Relaxed structures from a DFT study of an O vacancy near the interface of amorphous HfO2 on amorphous In3GaZn2O8

They can include metastable forms and reference structures, such as a clean host or a free molecule. Learned potentials proposed many of the starting structures, and made any amorphous part.

A reaction's end (Ga10HHf40In30O159Zn20, charge +1), relaxed in HSE06:
260
Lattice="11 0 0 0 11 0 0 0 26.6804" pbc="T T T"
O 4.351 5.732 0.327
In 1.75 9.246 0.277
O 5.06 10.927 0.511
Ga 0.803 4.081 0.742
O 3.492 8.241 0.71
O 10.498 5.395 0.909
In 9.605 1.847 0.971
O 0.458 7.743 1.101
Zn 4.95 1.678 1.311
O 7.1 5.239 1.27
Zn 6.9 7.279 1.354
O 8.859 7.363 1.542
O 7.429 9.716 1.469
In 9.579 9.406 1.806
O 0.55 2.583 1.856
O 0.669 10.169 1.892
In 1.805 0.916 2.016
O 1.932 5.023 1.969
In 4.869 9.455 1.972
In 3.65 6.489 2.099
Zn 5.941 4.142 2.284
Zn 7.22 0.398 2.405
In 8.891 5.269 2.351
Ga 0.736 6.428 2.405
O 9.237 0.422 2.488
O 3.476 2.082 2.527
O 6.431 2.28 2.478
O 5.407 7.559 2.721
O 9.156 3.211 2.789
O 3.084 10.337 2.909
Zn 3.044 3.799 3.317
O 2.119 7.318 3.275
O 4.633 4.992 3.382
O 5.728 10.672 3.565
O 10.479 5.972 3.652
In 1.495 9.198 3.704
Zn 4.12 0.719 3.927
O 10.227 9.098 3.887
Zn 7.72 2.474 3.976
In 10.989 3.365 4.013
O 7.879 5.624 4.227
O 0.659 1.277 4.272
In 9.917 0.127 4.532
In 5.756 6.556 4.651
In 9.206 7.388 4.68
O 1.835 3.994 4.768
O 7.968 0.677 4.921
O 7.248 8.096 4.859
In 6.604 9.924 5.355
O 3.437 1.306 5.556
O 9.787 3.675 5.644
O 7.051 3.099 5.694
O 3.816 6.9 5.66
O 1.817 9.275 5.743
Ga 8.076 4.658 5.86
In 2.583 5.263 6.238
In 1.498 1.11 6.268
O 4.707 9.711 6.333
O 6.311 5.517 6.351
O 10.63 0.027 6.52
Ga 3.329 8.456 6.52
O 9.876 7.916 6.552
Zn 5.494 3.593 6.896
Ga 4.231 0.395 6.973
In 7.603 1.428 6.957
Zn 0.294 9.157 6.985
O 7.432 10.365 7.211
O 5.548 1.571 7.412
O 3.824 4.271 7.506
O 8.806 5.305 7.451
O 0.998 5.506 7.487
In 10.56 3.962 7.673
O 2.695 0.264 7.938
O 0.832 2.24 7.924
Ga 9.139 7.035 7.949
O 9.066 2.303 8.065
Zn 6.353 6.054 8.175
O 2.795 8.1 8.248
In 10.281 0.573 8.577
O 7.528 7.552 8.739
O 6.325 4.085 8.812
O 0.447 9.758 8.862
Zn 1.46 6.712 8.986
In 7.023 9.656 9.097
O 10.402 7.015 9.294
Zn 5.423 1.333 9.44
Zn 2.115 1.919 9.371
In 2.578 9.767 9.546
In 4.294 4.466 9.558
O 5.016 10.396 9.567
O 7.29 1.266 9.729
O 9.021 10.044 9.744
In 8.012 3.363 9.754
O 10.024 4.232 9.792
O 5.26 6.417 9.832
O 3.972 2.455 9.89
O 2.648 5.66 10.257
Ga 10.483 8.799 10.268
O 10.417 1.197 10.526
O 1.315 8.049 10.714
O 2.304 0.439 10.756
Ga 9.792 5.902 10.784
In 6.995 7.05 10.989
In 3.773 7.179 11.137
O 1.643 2.964 11.192
O 8.003 5.268 11.166
O 6.629 9.064 11.163
In 8.513 0.589 11.256
O 9.156 7.662 11.328
O 3.566 9.144 11.541
Ga 5.152 10.131 11.533
In 10.604 3.03 11.581
O 8.511 2.709 11.774
Zn 0.745 0.387 11.86
In 3.552 1.92 11.928
O 4.038 4.071 12.108
In 2.026 4.784 12.114
O 10.79 9.69 12.094
O 5.416 0.884 12.216
O 10.868 5.233 12.172
O 5.399 6.749 12.547
In 1.314 8.328 12.793
Zn 8.05 4.217 12.909
O 8.048 10.703 13.025
In 9.111 8.802 13.085
O 10.829 1.531 13.169
O 2.59 6.603 13.181
Ga 4.974 5.095 13.272
O 2.621 1.024 13.579
O 5.2 9.867 13.68
O 6.394 4.098 13.798
O 10.693 7.498 13.866
O 1.236 3.949 13.964
Zn 5.868 8.059 13.973
O 7.726 7.75 14.1
Hf 6.365 0.422 14.207
Zn 3.376 10.382 14.338
O 9.192 4.62 14.426
Hf 10.973 5.591 14.378
Zn 9.792 0.76 14.705
Hf 1.198 2.05 14.694
O 2.23 8.781 14.669
O 4.327 5.31 15.012
O 5.219 1.938 15.097
Hf 3.141 7.003 15.345
O 8.083 0.456 15.391
O 0.5 10.98 15.402
Zn 8.294 6.728 15.568
O 10.446 2.466 15.679
O 4.896 7.99 15.673
Hf 5.836 3.905 15.77
O 1.488 5.935 15.832
O 2.469 2.405 16.245
O 5.876 10.786 16.196
O 10.011 5.965 16.268
O 3.128 10.74 16.298
O 7.498 2.814 16.395
Hf 9.255 3.89 16.443
O 6.974 5.451 16.392
Hf 1.379 9.758 16.665
Hf 4.358 1.232 16.849
O 7.647 7.951 17.064
Hf 5.821 8.949 17.196
Hf 7.793 0.927 17.317
O 2.512 7.843 17.289
O 4.699 3.399 17.35
O 10.81 8.308 17.38
O 0.133 4.127 17.622
Hf 0.648 6.434 17.648
O 9.485 10.701 17.674
Hf 2.008 3.326 17.926
O 8.632 4.662 18.24
O 5.963 1.284 18.342
O 9.243 2.081 18.289
Hf 9.05 8.824 18.335
Hf 7.079 6.037 18.352
O 5.316 7.405 18.426
O 4.502 9.909 18.535
O 7.234 10.034 18.522
O 1.297 10.683 18.479
O 3.374 1.911 18.683
O 2.187 5.2 18.715
O 0.896 2.139 19.143
Hf 10.488 0.577 19.243
Hf 5.259 3.011 19.448
Hf 10.045 3.689 19.447
O 5.98 4.835 19.35
Hf 3.611 8.156 19.354
O 10.689 5.901 19.52
O 8.354 7.206 19.494
O 1.499 7.738 19.751
O 10.024 9.501 20.006
Hf 5.919 10.703 20.033
Hf 2.524 0.662 20.058
O 6.831 2.485 20.552
Hf 1.537 5.802 20.629
O 4.537 1.041 20.726
O 3.629 6.591 20.655
O 2.743 9.708 20.732
O 9.845 1.958 20.757
O 8.737 4.518 20.768
O 5.109 9.045 20.919
O 0.669 0.195 21.002
O 0.518 4.013 21.024
Hf 9.311 6.375 21.128
O 4.299 3.7 21.154
Hf 0.72 9.094 21.185
O 7.349 10.673 21.389
O 2.339 1.926 21.681
O 0.122 7.004 21.902
Hf 0.388 2.163 22.043
Hf 7.477 3.538 22.029
O 8.037 7.632 22.09
Hf 4.393 5.499 22.2
O 6.41 5.245 22.377
O 2.274 5.661 22.537
Hf 4.159 2.145 22.643
Hf 3.94 9.15 22.581
Hf 8.221 9.537 22.661
O 1.986 8.605 22.826
O 10.235 9.419 22.81
O 4.228 0.039 23.123
O 8.864 5.405 23.079
O 6.181 2.373 23.284
O 4.826 7.375 23.285
O 8.813 2.727 23.449
O 4.052 4.062 23.642
O 0.561 0.721 23.717
O 0.434 3.292 23.78
Hf 7.247 6.609 23.786
Hf 1.38 6.92 23.795
O 7.293 8.656 24.275
O 8.609 10.928 24.254
O 3.143 1.803 24.51
Hf 9.818 4.299 24.508
Hf 7.518 1.69 24.674
Hf 10.507 10.268 24.698
O 6.132 0.209 24.939
O 10.987 5.964 24.901
O 3.778 9.207 24.86
O 5.806 5.797 25.033
O 2.84 6.305 25.037
Hf 4.111 0.133 25.263
Hf 1.153 1.904 25.256
O 0.606 8.544 25.253
O 8.472 6.216 25.475
Hf 3.778 4.428 25.57
Hf 4.537 7.397 25.592
Zn 7.304 4.612 26.059
Hf 7.28 9.911 26.093
O 10.84 0.598 26.2
O 10.477 3.16 26.159
O 2.096 3.576 26.209
O 9.297 9.168 26.219
H 5.941 3.063 26.285
Hf 10.069 7.155 26.376
O 2.379 0.317 26.524
O 4.984 2.916 26.454
O 7.938 1.054 26.601
O 6.081 8.289 26.562
